Relaxed structures from a DFT study of Zr(NEtMe)4 adsorbed on a free monolayer of MoS2

They can include metastable forms and reference structures, such as a clean host or a free molecule. Learned potentials proposed many of the starting structures, and made any amorphous part.

A slab (C12H32Mo16N4S32Zr), relaxed in r2SCAN+rVV10 with the first atom held:
97
Lattice="12.6927 0 0 -6.3464 10.9922 0 0 0 27" pbc="T T F"
S 1.587 0.916 5
S 4.762 0.915 5.005
S 7.932 0.919 5.005
S 11.105 0.916 5.004
S 0 3.667 5.003
S 3.173 3.666 5.003
S 6.347 3.665 5.005
S 9.519 3.667 5.005
S -1.589 6.416 5.008
S 1.585 6.415 5.008
S 4.758 6.415 5.006
S 7.933 6.414 5.01
S -3.174 9.161 5.008
S -0.003 9.162 5.007
S 3.171 9.162 5.007
S 6.344 9.161 5.007
Mo 0.001 1.834 6.556
Mo 3.175 1.831 6.555
Mo 6.344 1.834 6.561
Mo 9.521 1.835 6.559
Mo -1.587 4.582 6.56
Mo 1.585 4.581 6.56
Mo 4.761 4.582 6.559
Mo 7.932 4.581 6.562
Mo -3.174 7.329 6.566
Mo -0.002 7.329 6.564
Mo 3.171 7.33 6.563
Mo 6.345 7.329 6.563
Mo -4.762 10.079 6.56
Mo -1.589 10.08 6.564
Mo 1.585 10.078 6.56
Mo 4.758 10.078 6.563
S 1.589 0.921 8.11
S 4.756 0.921 8.127
S 7.935 0.92 8.112
S 11.109 0.919 8.117
S 0 3.663 8.117
S 3.174 3.659 8.107
S 6.344 3.664 8.115
S 9.522 3.666 8.116
S -1.587 6.411 8.12
S 1.585 6.412 8.12
S 4.757 6.414 8.117
S 7.93 6.412 8.122
S -3.176 9.165 8.117
S -0.002 9.163 8.114
S 3.169 9.163 8.12
S 6.344 9.162 8.117
H -5.063 10.397 10.454
H 5.682 4.917 10.599
H 0.545 1.655 10.659
H 7.934 2.699 10.655
H 2.041 3.617 10.687
H 3.999 4.427 10.695
H -1.928 8.346 10.657
H 0.909 9.887 10.668
H 7.24 0.627 10.943
H -0.244 7.964 11.011
H 7.777 4.396 11.108
C 4.943 4.412 11.237
H -3.55 9.886 11.196
C -4.405 10.554 11.323
N 2.364 0.946 11.426
C 0.637 10.662 11.398
C 1.208 1.813 11.528
C 7.825 3.379 11.502
C -1.214 8.173 11.466
N 5.332 3.061 11.563
C 1.573 3.282 11.615
H 0.685 3.893 11.779
N -0.766 10.628 11.751
Zr 4.343 1.278 11.978
H -1.525 7.28 12.014
H 8.724 3.305 12.12
H 4.827 5.032 12.143
H -4.967 10.231 12.214
C 6.582 3.034 12.316
H 1.284 10.516 12.28
H 0.605 1.525 12.407
H 2.265 3.481 12.44
C -1.15 9.381 12.397
H 6.724 2.027 12.741
H -2.127 9.52 12.877
H 6.511 3.711 13.185
H -0.446 9.163 13.218
N 4.173 1.262 14.042
H 2.146 1.726 14.097
H 6.082 0.445 14.345
H 3.399 3.846 14.626
C 3.006 1.721 14.775
C 5.281 0.925 14.914
H 5.718 1.795 15.424
C 3.16 3.109 15.396
H 2.762 0.998 15.571
H 4.965 0.216 15.695
H 2.238 3.417 15.894
H 3.96 3.129 16.138

A slab (C12H32Mo16N4S32Zr), relaxed in r2SCAN+rVV10 with the first atom held:
97
Lattice="12.6927 0 0 -6.3464 10.9922 0 0 0 27" pbc="T T F"
S 1.587 0.916 5
S 4.766 0.918 4.995
S 7.94 0.916 5.002
S 11.112 0.917 5.006
S 0.003 3.665 5.003
S 3.177 3.669 4.997
S 6.351 3.668 4.998
S 9.527 3.665 5.001
S -1.581 6.415 5.004
S 1.592 6.417 5.004
S 4.762 6.413 5.004
S 7.939 6.417 5
S -3.17 9.163 5.003
S 0.006 9.162 5.004
S 3.178 9.162 5.007
S 6.349 9.162 5.004
Mo 3.176 1.835 6.547
Mo 0.006 1.834 6.561
Mo 6.352 1.835 6.552
Mo 9.524 1.834 6.558
Mo -1.581 4.582 6.559
Mo 1.59 4.582 6.555
Mo 4.764 4.58 6.557
Mo 7.94 4.583 6.552
Mo -3.168 7.331 6.559
Mo 0.005 7.33 6.559
Mo 3.178 7.329 6.563
Mo 6.351 7.327 6.557
Mo -4.756 10.078 6.56
Mo -1.582 10.08 6.555
Mo 1.591 10.079 6.561
Mo 4.764 10.077 6.562
S 1.599 0.921 8.113
S 4.76 0.924 8.102
S 7.934 0.921 8.115
S 11.109 0.919 8.116
S 0.006 3.668 8.115
S 3.171 3.661 8.108
S 6.358 3.667 8.105
S 9.523 3.667 8.113
S -1.582 6.415 8.115
S 1.591 6.412 8.116
S 4.765 6.409 8.117
S 7.938 6.413 8.114
S -3.166 9.164 8.113
S 0.002 9.163 8.114
S 3.177 9.162 8.119
S 6.35 9.156 8.111
H -6.166 10.92 10.282
H 4.687 3.918 10.407
H 5.221 2.263 10.646
H -4.613 9.029 10.648
H -1.866 10.503 10.622
H 0.873 2.276 10.861
H -0.14 10.761 10.893
H -0.862 2.022 11.087
H 2.462 4.497 11.136
C 4.85 3.148 11.178
C 0.334 0.237 11.332
C -1.053 10.337 11.344
C 0.127 1.734 11.449
H -0.918 9.248 11.405
H 6.845 3.9 11.579
C -4.531 9.384 11.688
N 3.584 2.834 11.818
N -4.705 10.821 11.785
H 5.901 10.697 11.905
C 5.942 3.629 12.133
C 2.793 4.021 12.074
H -3.548 9.08 12.062
H 7.402 8.845 12.274
H 0.207 2.059 12.492
Zr 3.18 0.954 12.614
H 3.349 4.78 12.643
N -1.367 10.955 12.614
H 1.9 3.776 12.653
H 5.621 4.504 12.701
H 6.199 2.835 12.838
H 6.99 0.055 13.196
H -0.072 8.634 13.458
C -0.34 10.789 13.623
C -0.283 9.386 14.221
H 5.822 0.517 14.427
H 0.651 0.457 14.51
N 2.548 1.33 14.526
H 4.279 2.476 14.677
H -1.238 9.138 14.687
H 0.5 9.317 14.978
C 1.302 1.012 15.188
C 3.429 2.18 15.312
H 0.77 1.924 15.503
H 2.913 3.119 15.574
H 1.443 0.394 16.085
H 4.449 0.58 16.357
C 3.964 1.531 16.585
H 4.69 2.184 17.074
H 3.162 1.337 17.299

A slab (C12H32Mo16N4S32Zr), relaxed in r2SCAN+rVV10 with the first atom held:
97
Lattice="12.6927 0 0 -6.3464 10.9922 0 0 0 27" pbc="T T F"
S 1.587 0.916 5
S 4.756 0.913 4.996
S 7.935 0.911 4.995
S 11.107 0.914 4.997
S -0.001 3.662 5.001
S 3.169 3.662 5
S 6.343 3.664 4.99
S 9.521 3.662 4.996
S -1.585 6.41 5.003
S 1.583 6.41 5.003
S 4.758 6.412 4.997
S 7.932 6.414 4.995
S -3.174 9.158 4.997
S 0 9.155 5.002
S 3.172 9.157 4.999
S 6.346 9.16 4.997
Mo 6.347 1.832 6.545
Mo 7.93 4.579 6.545
Mo -0.001 1.828 6.555
Mo 3.172 1.829 6.556
Mo 9.52 1.829 6.552
Mo -1.588 4.577 6.556
Mo 1.585 4.578 6.557
Mo 4.759 4.578 6.551
Mo -3.175 7.326 6.554
Mo -0.001 7.326 6.561
Mo 3.173 7.325 6.554
Mo 6.345 7.329 6.553
Mo -4.76 10.076 6.553
Mo -1.587 10.075 6.553
Mo 1.586 10.074 6.555
Mo 4.761 10.075 6.553
S 1.582 0.913 8.117
S 4.767 0.918 8.102
S 7.931 0.918 8.105
S 11.107 0.911 8.113
S -0.001 3.656 8.11
S 3.174 3.663 8.111
S 6.346 3.662 8.104
S 9.511 3.663 8.103
S -1.59 6.409 8.116
S 1.587 6.41 8.116
S 4.761 6.409 8.109
S 7.929 6.407 8.105
S -3.176 9.158 8.105
S -0.002 9.161 8.115
S 3.175 9.157 8.105
S 6.349 9.164 8.11
H -1.729 3.245 10.468
H 3.289 0.805 10.617
H 4.42 8.24 10.577
H -2.391 10.174 10.591
H -4.358 7.776 10.699
H 2.757 10.898 10.657
H 2.437 2.655 10.918
H 0.429 4.07 10.887
H 6.131 8.238 10.977
H 10.452 1.682 11.1
H 2.405 9.229 11.103
H -2.679 8.061 11.155
C -2.951 10.889 11.209
C 11.07 2.555 11.318
C 5.142 8.485 11.369
N -0.236 2.184 11.523
C -3.689 7.933 11.548
C 2.607 10.224 11.504
N -4.244 10.383 11.602
C 0.573 3.369 11.726
N 5.083 9.874 11.763
C 2.049 3.052 11.857
H 4.028 0.131 12.082
Zr 0.263 0.237 12.069
H 2.621 3.948 12.101
H 1.719 10.55 12.05
H 10.648 3.066 12.199
H -3.694 7.031 12.164
H 4.932 7.812 12.217
C -4.132 9.144 12.364
C 3.829 10.224 12.417
H 2.244 2.318 12.648
H 0.224 3.913 12.622
H -5.113 8.909 12.809
H 10.283 0.227 12.87
H -3.446 9.282 13.217
H 3.647 9.535 13.259
N 0.225 0.353 14.138
H 0.399 2.423 14.236
H 5.987 9.343 14.378
C 0.451 1.562 14.909
H 2.616 1.47 14.956
C 6.338 10.187 14.979
H -5.46 9.851 15.521
H -0.367 1.694 15.637
C 1.785 1.595 15.654
H 5.562 10.396 15.731
H 1.914 2.546 16.176
H 1.849 0.799 16.397

A slab (C12H32Mo16N4S32Zr), relaxed in r2SCAN+rVV10 with the first atom held:
97
Lattice="12.6927 0 0 -6.3464 10.9922 0 0 0 27" pbc="T T F"
S 1.587 0.916 5
S 4.758 0.918 5.005
S 7.931 0.919 5.005
S 11.102 0.917 5
S -0.001 3.666 5
S 3.172 3.665 5.005
S 6.345 3.666 5.006
S 9.519 3.667 5.005
S -1.587 6.413 5.002
S 1.584 6.412 5.002
S 4.758 6.411 5.003
S 7.931 6.412 5.003
S -3.173 9.161 5.001
S 0 9.163 5.003
S 3.17 9.161 5.001
S 6.345 9.159 5.001
Mo -0.002 1.83 6.551
Mo 3.171 1.832 6.559
Mo 6.344 1.834 6.56
Mo 9.52 1.835 6.56
Mo -1.586 4.582 6.559
Mo 1.584 4.58 6.559
Mo 4.758 4.582 6.561
Mo 7.932 4.581 6.56
Mo -3.175 7.329 6.556
Mo -0.001 7.331 6.558
Mo 3.171 7.328 6.556
Mo 6.344 7.329 6.558
Mo -4.761 10.077 6.555
Mo -1.587 10.078 6.559
Mo 1.586 10.078 6.559
Mo 4.759 10.077 6.555
S 1.583 0.916 8.113
S 4.757 0.916 8.117
S 7.931 0.921 8.113
S 11.107 0.916 8.114
S 0 3.657 8.105
S 3.171 3.665 8.117
S 6.345 3.666 8.117
S 9.521 3.668 8.119
S -1.587 6.419 8.114
S 1.584 6.416 8.116
S 4.757 6.415 8.116
S 7.93 6.414 8.113
S -3.175 9.162 8.108
S -0.001 9.162 8.117
S 3.176 9.158 8.107
S 6.345 9.161 8.113
H -1.097 4.818 10.288
H 1.406 4.62 10.366
H 2.359 10.508 10.513
H -1.995 9.658 10.64
H -3.201 6.949 10.724
H 1.2 8.415 10.915
H -3.999 8.511 10.917
H 2.919 8.079 11.012
H -0.37 2.682 11.347
H 10.575 2.884 11.427
C -1.04 4.754 11.39
C -3.715 7.596 11.439
C 1.386 4.797 11.454
C 2.099 8.608 11.53
H -0.51 10.073 11.494
C 2.383 10.108 11.528
C -1.524 9.693 11.635
H 2.238 5.437 11.698
C -1.167 3.285 11.786
H -1.919 5.296 11.761
H 8.059 7.099 11.759
H 1.556 3.824 11.938
N 0.153 5.429 11.865
H 3.368 10.325 11.944
H 1.638 10.64 12.125
H -2.079 10.436 12.229
N -1.494 8.405 12.287
C -2.811 7.896 12.632
H -1.13 3.166 12.871
N 1.882 8.046 12.851
Zr 0.034 7.184 12.969
H -2.683 6.972 13.221
H 3.911 7.655 13.283
H -3.328 8.601 13.307
C 3.023 8.131 13.731
H 3.296 9.166 13.971
H 0.65 4.216 14.219
H 2.02 5.242 14.649
H 2.804 7.623 14.671
N -0.252 6.732 14.967
C 1.158 4.701 15.053
H -1.431 8.473 15.116
H 1.535 3.929 15.726
C -1.094 7.635 15.732
C 0.222 5.64 15.792
H -1.99 7.13 16.126
H -0.631 5.065 16.192
H -0.553 8.056 16.593
H 0.741 6.052 16.673

The free adsorbate (C12H32N4Zr), relaxed in r2SCAN+rVV10:
49
C12H32N4Zr
Zr -0.034 -0.201 -0.217
C 2.905 2.957 -0.209
C 1.407 2.682 -0.106
N 0.974 1.488 -0.799
C 1.071 1.564 -2.243
H 3.474 2.11 0.178
H 3.212 3.13 -1.242
H 3.171 3.845 0.367
H 0.855 3.558 -0.49
H 1.132 2.576 0.948
H 0.594 0.687 -2.707
H 0.56 2.453 -2.646
H 2.106 1.58 -2.611
C -1.188 1.352 3.548
C -1.255 0.061 2.733
N -0.136 -0.129 1.833
C 1.124 -0.384 2.508
H -1.115 2.217 2.885
H -0.325 1.362 4.215
H -2.082 1.464 4.164
H -1.33 -0.794 3.426
H -2.172 0.06 2.136
H 1.48 0.476 3.091
H 1.907 -0.613 1.775
H 1.055 -1.245 3.191
C -2.371 2.173 -0.587
C -2.934 0.839 -1.047
N -2.001 -0.257 -0.877
C -2.61 -1.517 -1.256
H -1.498 2.46 -1.176
H -2.066 2.127 0.463
H -3.121 2.959 -0.682
H -3.855 0.621 -0.48
H -3.247 0.917 -2.102
H -1.916 -2.348 -1.109
H -2.91 -1.528 -2.315
H -3.512 -1.725 -0.661
C 0.378 -4.248 -1.167
C 0.679 -3.129 -0.172
N 1.059 -1.866 -0.781
C 2.325 -1.92 -1.48
H 0.026 -5.141 -0.648
H 1.269 -4.523 -1.732
H -0.388 -3.936 -1.881
H 1.469 -3.471 0.519
H -0.209 -2.96 0.454
H 2.289 -2.544 -2.383
H 3.124 -2.324 -0.838
H 2.627 -0.917 -1.789
